Relaxed point defects in BaIn2Se4 (Fddd)

Each is one defect in a periodic cell, named by the atoms that it adds and removes. Nearby atoms may have rearranged, and its site needn't be the most stable one. Unless it was free, the lattice is the bulk crystal's, which may come from another functional.

As in place of one Se atom (AsBa8In16Se31, charge +1), relaxed in r2SCAN+rVV10:
56
Lattice="-6.8197 11.2646 0 -6.8197 -11.2646 0 -6.8197 0 11.3838" pbc="T T T"
In -4.573 -4.307 0.048
Se -7.025 -3.629 0.018
In -8.453 0.301 0.061
In -9.001 4.491 0.126
Se -10.206 2.137 0.185
Se -13.694 0.068 1.709
Se -10.244 -5.545 1.913
Se -6.74 0.045 2.016
Se -10.272 5.691 2.048
Ba -5.004 2.854 2.768
Ba -8.541 8.441 2.753
Ba -8.466 -2.792 2.905
Ba -11.937 2.815 2.883
Se -6.886 -5.699 3.68
Se -6.855 5.521 3.716
Se -10.172 -0.009 3.775
Se -3.543 -0.014 3.829
In -8.068 -6.929 5.649
Se -10.188 -3.623 5.624
Se -13.923 -1.978 5.556
In -11.471 -1.335 5.615
Se -13.609 2.039 5.631
Se -10.535 -7.637 5.698
In -11.971 -5.426 5.668
Se -6.822 -2.198 5.714
In -15.37 0.217 5.698
Se -10.244 3.456 5.692
In -8.525 5.335 5.738
In -12.463 6.734 5.673
Se -10.023 7.478 5.655
In -5.107 -0.31 5.912
In -9.163 1.068 5.939
As -6.812 1.462 6.983
Se -13.727 5.569 7.642
Se -13.608 -5.683 7.676
Se -10.579 -0.164 7.752
Se -16.919 -0.029 7.778
Ba -8.606 -2.827 8.43
Ba -15.265 -2.835 8.496
Ba -12.001 2.837 8.454
Ba -11.552 -8.284 8.759
Se -6.954 0.116 9.096
Se -13.653 0.045 9.443
Se -10.174 5.639 9.352
Se -10.14 -5.527 9.496
In -7.991 1.441 11.186
Se -13.669 7.813 11.21
In -19.187 -1.206 11.296
Se -10.454 2.007 11.28
In -11.898 5.958 11.282
Se -13.506 -7.602 11.377
In -15.325 -5.805 11.356
Se -10.118 -2.01 11.35
Se -16.764 -1.876 11.369
In -11.907 -0.206 11.367
Se -13.386 3.791 11.361

As in place of one Se atom (AsBa8In16Se31, charge +3), relaxed in r2SCAN+rVV10:
56
Lattice="-6.8197 11.2646 0 -6.8197 -11.2646 0 -6.8197 0 11.3838" pbc="T T T"
In -4.589 -4.332 0.03
Se -6.606 3.801 0.024
In -9.053 4.466 0.046
Se -7.031 -3.623 0.06
In -8.49 0.324 0.058
Se -10.275 2.127 0.065
Se -13.653 0.08 1.695
Se -10.247 -5.546 1.938
Se -6.786 0.058 2.028
Se -10.238 5.694 2.015
Ba -8.448 8.457 2.645
Ba -5.05 2.827 2.777
Ba -11.962 2.877 2.756
Ba -8.528 -2.703 2.87
Se -6.868 -5.586 3.718
Se -3.301 -0.019 3.684
Se -6.762 5.64 3.68
Se -10.248 0.11 3.809
In -8.139 -6.85 5.635
Se -10.111 -3.536 5.641
Se -13.933 -1.97 5.555
In -11.493 -1.308 5.631
In -15.199 0.326 5.647
Se -13.524 2.198 5.612
Se -10.107 7.555 5.627
Se -10.556 -7.626 5.674
In -11.873 -5.36 5.656
In -4.379 -1.208 5.687
Se -10.3 3.715 5.683
In -8.363 5.389 5.669
In -12.089 5.968 5.721
Se -6.934 -1.445 5.869
In -9.349 1.168 6.003
As -6.814 0.768 6.764
Se -13.567 -5.681 7.646
Se -13.758 5.65 7.638
Se -16.86 -0.041 7.67
Se -10.686 -0.106 7.799
Ba -8.693 -2.802 8.52
Ba -11.689 -8.408 8.646
Ba -15.198 -2.821 8.56
Ba -12.086 2.878 8.559
Se -7.011 0.131 9.169
Se -10.232 -5.584 9.428
Se -13.687 0.065 9.447
Se -10.203 5.665 9.352
Se -13.671 7.803 11.175
Se -13.546 -7.585 11.299
In -19.199 -1.218 11.26
In -8.061 1.481 11.288
Se -10.515 2.003 11.315
In -11.909 5.95 11.308
In -15.355 -5.778 11.359
Se -10.168 -2.017 11.353
Se -16.778 -1.871 11.359
In -11.96 -0.222 11.38

As in place of one Se atom (AsBa8In16Se31, charge +2, atomic moments summing to 0.5 μB), relaxed in r2SCAN+rVV10:
56
Lattice="-6.8197 11.2646 0 -6.8197 -11.2646 0 -6.8197 0 11.3838" pbc="T T T"
In -8.541 -5.853 0.021
In -4.588 -4.373 0.009
Se -10.007 -1.884 0.023
In -5.125 -0.219 0.001
In -8.514 0.283 0.029
Se -10.274 2.116 0.032
Se -6.602 3.767 0.048
In -9.053 4.449 0.016
Se -7.039 -3.689 0.082
Se -13.655 0.04 1.925
Se -10.248 -5.588 1.988
Se -6.807 0.035 2.002
Se -10.231 5.671 2.004
Ba -12.007 2.864 2.738
Ba -8.448 8.458 2.69
Ba -5.059 2.778 2.821
Ba -8.564 -2.72 2.868
Se -6.922 -5.609 3.721
Se -10.401 0.046 3.701
Se -3.264 -0.015 3.705
Se -6.736 5.655 3.713
Se -10.555 -7.612 5.722
In -8.136 -6.857 5.694
In -11.861 -5.342 5.712
Se -10.095 -3.513 5.713
Se -13.917 -1.982 5.657
In -11.479 -1.282 5.681
Se -6.987 -1.285 5.714
In -4.426 -1.142 5.696
In -15.178 0.313 5.685
In -9.33 1.255 5.721
Se -13.51 2.2 5.67
Se -10.337 3.784 5.661
In -8.385 5.448 5.666
In -12.103 5.978 5.675
Se -10.143 7.598 5.652
As -6.737 1.093 5.792
Se -13.717 5.675 7.649
Se -13.603 -5.657 7.663
Se -16.879 -0.015 7.68
Se -10.466 0.025 7.701
Ba -11.85 -8.488 8.636
Ba -15.262 -2.821 8.625
Ba -8.575 -2.716 8.56
Ba -12.013 2.872 8.598
Se -6.824 0.054 9.349
Se -10.229 -5.598 9.401
Se -13.66 0.039 9.435
Se -10.217 5.657 9.407
Se -13.59 -7.674 11.334
In -19.268 -1.174 11.339
In -8.008 1.273 11.339
Se -13.682 7.765 11.277
Se -10.181 -2.047 11.359
Se -10.458 1.955 11.373
In -11.923 5.933 11.375

As in place of one Se atom (AsBa32In64Se127, charge -1), relaxed in r2SCAN+rVV10:
224
Lattice="-13.6394 11.2646 -11.3838 13.6394 11.2646 -11.3838 -13.6394 -11.2646 -11.3838" pbc="T T T"
Se -10.215 11.263 -30.443
Se -16.823 7.553 -28.488
Se -13.865 9.34 -28.488
In -11.414 10.039 -28.464
In -9.045 12.485 -28.454
In -11.941 5.884 -28.445
Se -10.174 7.717 -28.43
Se -6.869 9.163 -28.43
Se -20.437 5.634 -26.472
Se -13.658 5.621 -26.485
Se -6.81 5.629 -26.474
Se -10.241 11.259 -26.476
Ba -11.931 2.813 -25.556
Ba -15.343 8.447 -25.609
Ba -8.516 8.442 -25.616
Ba -5.114 14.08 -25.558
Se -10.244 5.63 -24.753
Se -6.805 11.262 -24.755
Se -3.42 16.898 -24.753
Se -17.028 5.618 -24.741
Se -3.395 5.624 -24.738
In -22.16 0.25 -22.759
In -8.518 0.251 -22.752
In -14.824 1.224 -22.773
In -1.181 1.221 -22.773
Se -17.274 1.921 -22.799
Se -3.634 1.918 -22.789
Se -20.235 3.712 -22.796
Se -6.595 3.706 -22.8
In -9.045 4.405 -22.772
In -1.712 5.375 -22.754
In -18.747 5.885 -22.782
In -5.112 5.883 -22.781
In -11.413 6.857 -22.763
Se -6.879 7.715 -22.791
Se -10.169 9.176 -22.809
In -5.636 10.038 -22.764
In -11.938 11.008 -22.784
In -1.702 11.517 -22.755
In -8.007 12.484 -22.771
Se -10.455 13.183 -22.807
In -2.227 15.673 -22.773
In -4.591 18.123 -22.765
Se -0.063 18.975 -22.8
Se -23.925 2.08 -22.724
Se -10.288 2.082 -22.734
Se -13.582 3.547 -22.739
In -15.35 5.381 -22.746
Se -13.865 7.553 -22.732
Se -0.226 7.552 -22.736
Se -3.184 9.341 -22.74
Se -3.468 13.349 -22.735
Se -6.766 14.81 -22.739
Se -20.442 -0.009 -20.791
Se -13.655 0.001 -20.783
Se -6.799 -0.015 -20.793
Se -0.014 -0.001 -20.775
Se -17.07 5.642 -20.79
Se -10.215 5.629 -20.784
Se -3.43 5.639 -20.791
Se -13.619 11.248 -20.804
Se -6.826 11.263 -20.788
Se 0.015 11.256 -20.792
Se -3.398 16.892 -20.783
Ba -8.543 8.465 -19.966
Ba -1.704 19.712 -19.981
Ba -22.155 -2.82 -19.863
Ba -8.529 -2.823 -19.862
Ba -18.753 2.815 -19.921
Ba -11.938 2.818 -19.916
Ba -5.118 2.814 -19.922
Ba 1.704 2.812 -19.922
Ba -1.708 8.445 -19.866
Ba -5.127 14.076 -19.914
Ba 1.708 14.079 -19.922
Ba -15.337 8.472 -19.834
Se -17.069 -0.006 -19.05
Se -10.217 -0.003 -19.061
Se -13.648 5.629 -19.061
Se -6.799 5.636 -19.051
Se -0.015 5.629 -19.059
Se -10.251 11.235 -19.05
Se -3.394 11.264 -19.06
Se 3.388 11.251 -19.05
Se -3.427 -0.01 -19.05
Se -20.446 5.634 -19.05
Se 0.017 16.902 -19.05
In -11.954 -5.39 -17.06
In -19.255 -4.431 -17.081
In -5.635 -4.412 -17.08
Se -16.812 -3.73 -17.105
Se -13.868 -1.914 -17.105
In -11.413 -1.233 -17.08
In -18.75 -0.264 -17.063
In -5.108 -0.257 -17.062
In -1.71 0.25 -17.088
In -15.352 0.255 -17.089
In -9.046 1.216 -17.071
Se -13.586 2.088 -17.104
Se 0.056 2.083 -17.103
Se -10.282 3.535 -17.105
Se 3.352 3.543 -17.104
In -14.819 4.418 -17.071
In -1.185 4.406 -17.071
In -8.518 5.373 -17.09
In 5.119 5.376 -17.089
In -18.761 5.883 -17.061
In -5.122 5.886 -17.062
In -12.461 6.884 -17.079
In 1.182 6.853 -17.079
Se -9.993 7.535 -17.105
Se 3.632 7.551 -17.104
Se -7.04 9.337 -17.105
Se 6.59 9.335 -17.105
In -4.599 10.039 -17.08
In 1.709 11.009 -17.062
In -12.036 11.223 -17.056
In -8.571 11.503 -17.088
In 5.11 11.507 -17.089
In -2.227 12.486 -17.07
Se -6.775 13.333 -17.104
Se -3.467 14.809 -17.104
In -8 15.665 -17.071
In 5.638 15.67 -17.072
In -1.701 16.642 -17.09
Se -10.178 -3.552 -17.046
Se -6.875 -2.088 -17.047
Se -20.233 1.916 -17.047
Se -6.594 1.915 -17.046
Se -17.271 3.709 -17.047
Se -3.635 3.708 -17.047
Se -17.002 7.711 -17.046
Se -3.35 7.715 -17.046
Se -13.655 9.195 -17.045
Se -0.059 9.177 -17.046
Se 0.224 13.184 -17.046
Se 3.182 14.976 -17.047
Se -13.66 -5.608 -15.093
Se -17.035 0.01 -15.102
Se -10.244 -0.006 -15.09
Se -3.392 0.005 -15.101
Se -13.621 5.631 -15.089
Se -6.834 5.619 -15.1
Se 0.012 5.631 -15.091
Se 6.798 5.617 -15.101
Se -10.209 11.252 -15.093
Se -3.422 11.261 -15.091
Se 3.423 11.266 -15.101
Ba -11.938 2.818 -14.291
Ba 1.705 2.812 -14.283
Ba -15.339 8.473 -14.26
Ba -5.129 14.075 -14.292
Ba 8.548 14.068 -14.3
Ba -11.945 -8.461 -14.189
Ba -15.35 -2.822 -14.24
Ba -8.528 -2.823 -14.232
Ba -5.118 2.815 -14.173
Ba -1.709 8.446 -14.228
Ba 5.12 8.445 -14.23
Ba -8.543 8.46 -14.242
Se -10.241 -5.631 -13.367
Se -13.659 0.008 -13.359
Se -6.805 -0.006 -13.369
Se -0.018 0.005 -13.368
Se -10.211 5.619 -13.358
Se -3.423 5.632 -13.371
Se 3.424 5.624 -13.356
Se -13.623 11.259 -13.357
Se -6.832 11.267 -13.355
Se 0.013 11.261 -13.368
Se 6.794 11.271 -13.358
In -9.051 -6.863 -11.389
In -11.414 -4.411 -11.383
Se -6.877 -3.548 -11.414
Se -10.174 -2.085 -11.411
Se -3.184 -1.93 -11.358
In -5.632 -1.225 -11.375
In -11.942 -0.255 -11.398
In -1.696 0.245 -11.37
In -8.004 1.221 -11.391
Se -10.457 1.919 -11.417
Se -3.465 2.079 -11.364
Se -13.415 3.708 -11.41
Se 0.225 3.708 -11.416
In -2.227 4.402 -11.389
In -8.529 5.376 -11.37
In 5.105 5.377 -11.365
In -11.93 5.885 -11.4
In 1.709 5.881 -11.389
In -4.595 6.854 -11.381
Se -7.046 7.552 -11.36
Se 6.595 7.551 -11.354
Se -0.06 7.714 -11.414
Se -3.352 9.178 -11.41
Se 10.29 9.177 -11.411
Se 3.633 9.342 -11.353
In -12.459 10.035 -11.377
In 1.18 10.035 -11.377
In -5.121 11.009 -11.396
In 8.521 11.008 -11.406
Se -13.583 -7.718 -11.346
Se -6.762 3.543 -11.35
Se -10.005 9.338 -11.343
Se -10.218 -5.634 -9.399
Se -6.841 -0.001 -9.402
Se -10.248 5.639 -9.409
Se -3.4 5.627 -9.404
Se 3.393 5.64 -9.406
Ba -8.521 -2.819 -8.593
Ba -1.709 8.441 -8.584
Ba -5.091 2.796 -8.523
Ba 1.684 2.8 -8.513
Se -3.418 -0.005 -7.669
Se -6.836 5.625 -7.679
Se 6.814 5.632 -7.678
Se 0.017 5.673 -7.674
In -4.591 -1.211 -5.695
In -2.133 1.223 -5.682
Se -6.773 2.081 -5.72
As 0.216 2.122 -5.652
Se -3.515 3.552 -5.721
Se 3.19 3.718 -5.661
In -1.693 5.319 -5.707
Se -3.451 -0.008 -3.707

As in place of one Se atom (AsBa32In64Se127, atomic moments summing to 0.5 μB), relaxed in r2SCAN+rVV10:
224
Lattice="-13.6394 11.2646 -11.3838 13.6394 11.2646 -11.3838 -13.6394 -11.2646 -11.3838" pbc="T T T"
Se -10.215 11.26 -30.452
Se -16.827 7.547 -28.489
Se -13.863 9.338 -28.489
In -11.411 10.034 -28.471
In -9.042 12.481 -28.463
In -11.942 5.882 -28.448
Se -10.172 7.711 -28.433
Se -6.87 9.168 -28.433
Se -20.448 5.621 -26.477
Se -13.658 5.62 -26.486
Se -6.814 5.631 -26.48
Se -10.24 11.257 -26.482
Se -6.836 16.88 -26.49
Ba -11.934 2.816 -25.561
Ba -15.343 8.447 -25.61
Ba -8.524 8.444 -25.616
Ba -5.102 14.072 -25.568
Se -10.244 5.635 -24.751
Se -6.785 11.251 -24.768
Se -3.418 16.891 -24.759
Se -17.025 5.622 -24.741
Se -3.392 5.61 -24.749
In -22.145 0.239 -22.76
In -8.518 0.253 -22.756
In -14.817 1.227 -22.777
In -1.181 1.226 -22.794
Se -17.269 1.92 -22.8
Se -3.632 1.921 -22.806
Se -20.225 3.708 -22.798
Se -6.596 3.708 -22.796
In -9.047 4.407 -22.772
In -1.705 5.366 -22.765
In -18.741 5.885 -22.78
In -5.104 5.878 -22.787
In -11.411 6.857 -22.76
Se -0.22 7.542 -22.753
Se -6.873 7.708 -22.8
Se -10.171 9.182 -22.79
Se -3.176 9.328 -22.757
In -5.626 10.026 -22.774
In -11.935 11.017 -22.763
In -1.697 11.506 -22.768
In -7.973 12.483 -22.791
Se -10.425 13.176 -22.847
In -2.226 15.664 -22.777
In -4.582 18.122 -22.772
Se -0.055 18.98 -22.81
Se -23.91 2.078 -22.736
Se -10.287 2.084 -22.741
Se -13.578 3.551 -22.741
In -15.346 5.382 -22.749
Se -13.861 7.559 -22.732
Se -3.463 13.339 -22.745
Se -6.746 14.813 -22.749
Se -20.433 -0.014 -20.794
Se -13.65 0.002 -20.788
Se -6.797 -0.008 -20.798
Se -0.011 -0.003 -20.808
Se -17.062 5.644 -20.79
Se -10.216 5.628 -20.782
Se -3.418 5.632 -20.801
Se 0.016 11.249 -20.803
Se -6.822 11.258 -20.797
Se -3.395 16.89 -20.789
Ba -8.523 8.445 -19.976
Ba -1.702 19.708 -19.982
Ba -22.162 -2.822 -19.868
Ba -8.512 -2.81 -19.866
Ba -18.746 2.813 -19.924
Ba -11.934 2.813 -19.922
Ba -5.11 2.811 -19.926
Ba 1.702 2.81 -19.93
Ba -1.704 8.443 -19.878
Ba -5.111 14.073 -19.924
Ba 1.704 14.074 -19.926
Ba -15.33 8.458 -19.846
Se -17.062 -0.013 -19.053
Se -10.216 -0.007 -19.065
Se -3.427 -0.017 -19.055
Se -20.44 5.635 -19.057
Se -13.648 5.62 -19.061
Se -6.796 5.633 -19.057
Se -0.014 5.627 -19.072
Se 3.386 11.25 -19.057
Se -3.393 11.26 -19.068
Se 0.017 16.899 -19.054
Se -10.251 11.235 -19.04
In -11.958 -5.4 -17.085
In -19.27 -4.424 -17.087
In -5.638 -4.422 -17.084
Se -16.817 -3.73 -17.12
Se -13.859 -1.937 -17.112
In -11.408 -1.239 -17.087
In -18.744 -0.264 -17.065
In -5.108 -0.262 -17.065
In -15.346 0.239 -17.091
In -1.712 0.246 -17.094
In -9.045 1.213 -17.074
Se -20.228 1.912 -17.051
Se -6.594 1.911 -17.051
Se -13.58 2.072 -17.108
Se 0.054 2.078 -17.116
Se -10.283 3.536 -17.107
Se 3.359 3.541 -17.119
Se -17.269 3.702 -17.053
Se -3.632 3.703 -17.053
In -14.817 4.398 -17.074
In -1.183 4.404 -17.081
In -8.512 5.366 -17.095
In 5.122 5.377 -17.095
In -18.759 5.874 -17.067
In -5.116 5.88 -17.068
In -12.444 6.836 -17.074
In 1.181 6.852 -17.09
Se -9.993 7.536 -17.105
Se 3.632 7.548 -17.113
Se -3.346 7.709 -17.058
Se -0.06 9.175 -17.059
Se -7.034 9.327 -17.108
Se 6.575 9.329 -17.111
In -4.586 10.032 -17.087
In 1.706 11.008 -17.068
In -8.53 11.497 -17.099
In 5.101 11.511 -17.095
In -2.226 12.484 -17.078
Se 0.224 13.184 -17.052
Se -6.763 13.335 -17.108
Se -3.465 14.807 -17.109
Se 3.182 14.972 -17.051
In -8.001 15.655 -17.073
In 5.635 15.666 -17.077
In -1.699 16.64 -17.092
Se -10.184 -3.57 -17.049
Se -6.874 -2.096 -17.047
Se -16.997 7.706 -17.049
Se -13.665 9.151 -17.035
In -11.957 11.061 -17.024
Se -13.686 -5.746 -15.146
Se -17.025 -0.014 -15.104
Se -10.243 -0.015 -15.096
Se -3.391 0.001 -15.103
Se -13.626 5.614 -15.087
Se -6.83 5.611 -15.106
Se 0.012 5.631 -15.101
Se -10.189 11.253 -15.089
Se -3.421 11.259 -15.097
Se 3.42 11.268 -15.106
Ba -11.935 2.804 -14.29
Ba 1.704 2.812 -14.307
Ba -5.112 14.075 -14.291
Ba 8.507 14.077 -14.287
Ba -11.865 -8.476 -14.168
Ba -15.332 -2.852 -14.248
Ba -8.523 -2.825 -14.237
Ba -5.111 2.809 -14.177
Ba -15.344 8.444 -14.246
Ba -8.512 8.43 -14.234
Ba -1.703 8.448 -14.239
Ba 5.115 8.449 -14.237
Se -10.235 -5.642 -13.371
Se -13.655 -0.01 -13.37
Se -6.802 -0.012 -13.372
Se -10.21 5.613 -13.364
Se -3.416 5.629 -13.373
Se 3.442 5.62 -13.383
Se -13.624 11.272 -13.4
Se -6.826 11.263 -13.363
Se 0.016 11.266 -13.375
Se 6.798 11.27 -13.361
Se -0.015 0.006 -13.337
Se -13.569 -7.723 -11.379
In -9.034 -6.857 -11.384
In -11.408 -4.417 -11.383
Se -6.872 -3.551 -11.418
Se -10.171 -2.094 -11.42
In -5.631 -1.227 -11.377
In -11.94 -0.263 -11.405
In -8.004 1.216 -11.397
Se -10.456 1.911 -11.418
Se -3.462 2.088 -11.356
Se -6.765 3.54 -11.361
Se -13.414 3.704 -11.416
Se 0.24 3.719 -11.434
In -2.216 4.408 -11.39
In -8.531 5.372 -11.372
In 5.129 5.385 -11.398
In -11.929 5.88 -11.406
In 1.72 5.899 -11.431
In -4.589 6.851 -11.385
Se -7.042 7.545 -11.355
Se 6.607 7.56 -11.365
Se -0.053 7.721 -11.426
Se -3.347 9.175 -11.42
Se 10.295 9.181 -11.417
Se -10.002 9.338 -11.365
Se 3.638 9.343 -11.357
In -12.453 10.037 -11.405
In 1.188 10.044 -11.385
In -5.112 11.007 -11.399
In 8.522 11.009 -11.406
Se -3.175 -1.915 -11.341
In -1.694 0.263 -11.347
Se -10.213 -5.639 -9.4
Se -6.842 -0.005 -9.404
Se 0.029 0.037 -9.377
Se -10.251 5.635 -9.413
Se -3.394 5.626 -9.403
Se 3.411 5.68 -9.441
Ba -8.525 -2.821 -8.6
Ba 1.834 2.865 -8.618
Ba -1.703 8.447 -8.604
Ba -5.12 2.804 -8.542
Se -3.43 -0.012 -7.667
Se -6.837 5.623 -7.683
Se 0.022 5.643 -7.708
Se 6.802 5.619 -7.681
As 0.186 1.947 -5.887
In -1.723 5.334 -5.776
In -4.613 -1.243 -5.698
In -2.26 1.21 -5.651
Se -6.773 2.076 -5.725
Se -3.53 3.546 -5.721
Se 3.181 3.694 -5.676
Se -3.48 -0.024 -3.69

Cs in place of one Ba atom (Ba7CsIn16Se32, charge +1), relaxed in r2SCAN+rVV10:
56
Lattice="-6.8197 11.2646 0 -6.8197 -11.2646 0 -6.8197 0 11.3838" pbc="T T T"
In -4.586 -4.375 0.028
Se -7.02 -3.644 0.009
Se -3.277 -2.09 0.023
Se -10.032 -1.912 0.049
In -1.155 1.239 0.008
In -5.111 5.826 0.011
Se -3.582 1.96 0.062
Se -10.299 2.189 0.051
Se -6.602 3.667 0.074
In -8.978 4.518 0.113
In -8.971 0.265 0.868
Se -6.69 -0.072 1.91
Se -10.21 -5.637 1.979
Se -13.616 -0.023 1.972
Se -10.279 5.672 2.047
Ba -12.079 2.887 2.757
Ba -8.552 8.428 2.788
Ba -8.462 -2.942 2.895
Ba -5.05 2.842 2.874
Se -6.825 -5.624 3.734
Se -3.491 -0.053 3.686
Se -10.224 -0.012 3.672
Se -6.779 5.665 3.709
In -9.014 1.458 5.396
Se -10.295 3.631 5.444
Se -13.596 2.068 5.546
Se -13.937 -1.939 5.579
In -11.475 -1.424 5.562
In -15.378 0.292 5.592
In -8.517 5.458 5.646
In -7.994 -6.888 5.712
In -11.946 -5.429 5.712
Se -10.138 -3.623 5.673
Se -6.959 -2.032 5.736
In -5.092 -0.32 5.717
In -12.52 6.903 5.736
Se -10.058 7.586 5.688
Se -10.454 -7.584 5.755
Se -6.578 1.895 5.754
Se -16.991 0.024 7.641
Se -13.68 -5.645 7.657
Se -13.735 5.702 7.67
Se -10.666 -0.287 7.791
Cs -11.838 2.96 8.441
Ba -15.296 -2.781 8.512
Ba -11.928 -8.461 8.604
Ba -8.561 -2.89 8.588
Se -12.806 -0.336 8.877
Se -6.857 -0.018 9.378
Se -10.213 5.841 9.436
Se -10.243 -5.667 9.468
Se -13.605 -7.674 11.333
In -11.804 -0.211 11.306
In -15.347 -5.815 11.36
In -19.36 -1.301 11.353
Se -13.727 7.643 11.379

Cs in place of one Ba atom (Ba7CsIn16Se32, charge +2, atomic moments summing to 0.6 μB), relaxed in r2SCAN+rVV10:
56
Lattice="-6.8197 11.2646 0 -6.8197 -11.2646 0 -6.8197 0 11.3838" pbc="T T T"
Se -6.797 -7.676 0.05
In -4.548 -4.356 0.029
Se -6.997 -3.646 0.022
Se -10.01 -1.877 0.016
In -8.503 0.281 0.014
Se -10.263 2.107 0.05
Se -10.264 -5.402 1.826
Se -13.663 0.017 1.892
Se -6.748 -0.048 1.901
Se -10.158 5.642 1.985
Cs -4.616 2.775 2.736
Ba -8.474 8.432 2.712
Ba -8.524 -2.754 2.846
Ba -11.958 2.866 2.789
Se -6.876 -5.58 3.695
Se -3.314 -0.191 3.664
Se -10.217 0.072 3.702
Se -7.044 4.38 4.442
Se -10.278 -3.638 5.588
Se -13.835 -1.983 5.633
In -11.399 -1.245 5.641
In -4.83 -0.623 5.644
In -15.26 0.224 5.628
Se -13.576 2.102 5.582
In -12.48 6.919 5.637
Se -9.99 7.576 5.633
In -7.966 -6.812 5.72
Se -6.932 -1.965 5.68
In -9.251 1.426 5.695
Se -6.772 2.309 5.668
Se -10.576 3.665 5.742
Se -10.348 -7.628 5.972
In -11.904 -5.572 5.987
In -8.783 5.352 6.336
Se -10.276 0.017 7.63
Se -17.002 0.07 7.611
Se -13.6 5.74 7.658
Se -13.616 -5.533 7.952
Ba -8.587 -2.801 8.474
Ba -12.12 2.828 8.462
Ba -15.341 -2.71 8.567
Ba -11.927 -8.443 8.714
Se -6.772 -0.002 9.284
Se -10.172 5.648 9.301
Se -10.254 -5.591 9.404
Se -13.684 0.045 9.37
Se -10.395 1.888 11.014
In -11.95 5.909 11.228
In -15.328 -5.797 11.323
Se -10.123 -2.043 11.321
In -19.285 -1.219 11.309
In -11.913 -0.23 11.284
In -7.967 1.229 11.259
In -15.838 4.426 11.349
Se -13.72 7.735 11.265
Se -13.396 3.746 11.361

Cs in place of one Ba atom (Ba7CsIn16Se32, atomic moments summing to 0.6 μB), loosely relaxed in r2SCAN+rVV10:
56
Lattice="-6.8197 11.2646 0 -6.8197 -11.2646 0 -6.8197 0 11.3838" pbc="T T T"
In -4.575 -4.353 0.015
Se -7.026 -3.674 0.028
Se -3.293 -2.063 0.015
In -1.182 1.227 0.02
Se -10.278 2.171 0.012
In -5.107 5.836 0.015
Se -10.027 -1.918 0.057
Se -3.609 1.939 0.063
Se -6.604 3.683 0.085
In -8.989 4.507 0.089
In -8.977 0.258 0.934
Se -6.673 -0.094 1.93
Se -10.217 -5.648 1.993
Se -13.622 -0.02 1.981
Se -10.269 5.676 2.028
Ba -12.004 2.866 2.763
Ba -8.556 8.438 2.784
Ba -8.464 -2.937 2.915
Ba -5.086 2.818 2.884
Se -10.146 0.023 3.629
Se -6.79 -5.625 3.716
Se -3.496 -0.052 3.702
Se -6.781 5.667 3.701
In -11.444 -1.348 5.536
Se -13.617 2.078 5.504
Se -10.275 3.591 5.469
Se -13.905 -1.928 5.563
In -15.378 0.277 5.605
In -8.518 5.411 5.641
Se -10.45 -7.569 5.74
In -7.991 -6.869 5.68
In -11.948 -5.418 5.7
Se -10.163 -3.599 5.674
Se -6.915 -2.058 5.73
In -5.118 -0.268 5.733
In -9.096 1.306 5.692
Se -6.621 1.904 5.744
In -12.475 6.887 5.73
Se -10.019 7.573 5.687
Se -10.383 -0.124 7.568
Se -16.998 0.025 7.65
Se -13.672 -5.648 7.65
Se -13.747 5.718 7.653
Cs -11.914 2.918 8.443
Ba -15.281 -2.773 8.525
Ba -11.944 -8.46 8.583
Ba -8.576 -2.834 8.551
Se -13.041 -0.344 8.96
Se -6.839 -0.015 9.4
Se -10.209 5.808 9.441
Se -10.243 -5.655 9.452
In -11.887 -0.218 11.235
Se -13.607 -7.696 11.353
In -15.351 -5.839 11.376
In -19.346 -1.297 11.373
Se -13.729 7.65 11.362

Cs in place of one Ba atom (Ba7CsIn16Se32, charge +3), relaxed in r2SCAN+rVV10:
56
Lattice="-6.8197 11.2646 0 -6.8197 -11.2646 0 -6.8197 0 11.3838" pbc="T T T"
In -4.582 -4.36 0.004
Se -7.018 -3.637 0.037
Se -10.036 -1.933 0.012
In -12.538 -1.316 0.032
Se -10.318 2.216 0.026
Se -6.766 -7.664 0.087
In -8.512 -5.823 0.075
Se -10.264 -5.479 1.949
Se -10.197 5.617 1.921
Se -13.703 -0.006 1.97
Se -6.124 -0.524 2.24
Ba -8.486 8.413 2.748
Ba -11.935 2.787 2.839
Cs -5.063 2.825 2.847
Ba -8.548 -2.845 2.934
Se -4.121 -0.561 3.447
Se -10.162 -0.001 3.711
Se -6.778 5.76 3.731
Se -6.843 -5.641 3.77
In -11.328 -1.309 5.649
Se -10.287 3.604 5.6
In -8.538 5.437 5.602
Se -10.022 7.629 5.642
In -11.928 -5.412 5.718
Se -10.126 -3.619 5.738
Se -13.828 -1.926 5.672
In -9.088 1.26 5.727
Se -13.564 2.218 5.65
In -12.459 6.913 5.686
In -8.059 -6.741 5.806
Se -6.963 -2.083 5.79
In -5.279 -0.204 5.819
Se -6.646 1.966 5.846
Se -10.443 -7.562 5.871
In -14.739 0.265 6.602
Se -13.703 -5.65 7.625
Se -17.035 0.002 7.724
Se -10.319 0 7.668
Se -13.58 5.717 7.724
Ba -11.846 2.928 8.409
Ba -15.345 -2.983 8.537
Ba -8.53 -2.795 8.537
Ba -12.036 -8.338 8.661
Se -10.283 -5.557 9.348
Se -13.656 0.003 9.342
Se -6.727 -0.009 9.393
Se -10.171 5.614 9.438
In -15.955 0.263 10.466
Se -10.399 1.961 11.198
Se -13.418 3.684 11.228
Se -10.085 -2.084 11.29
In -11.774 -0.206 11.252
In -7.958 1.251 11.334
In -15.802 4.514 11.266
Se -13.746 7.637 11.325
In -11.943 5.842 11.351
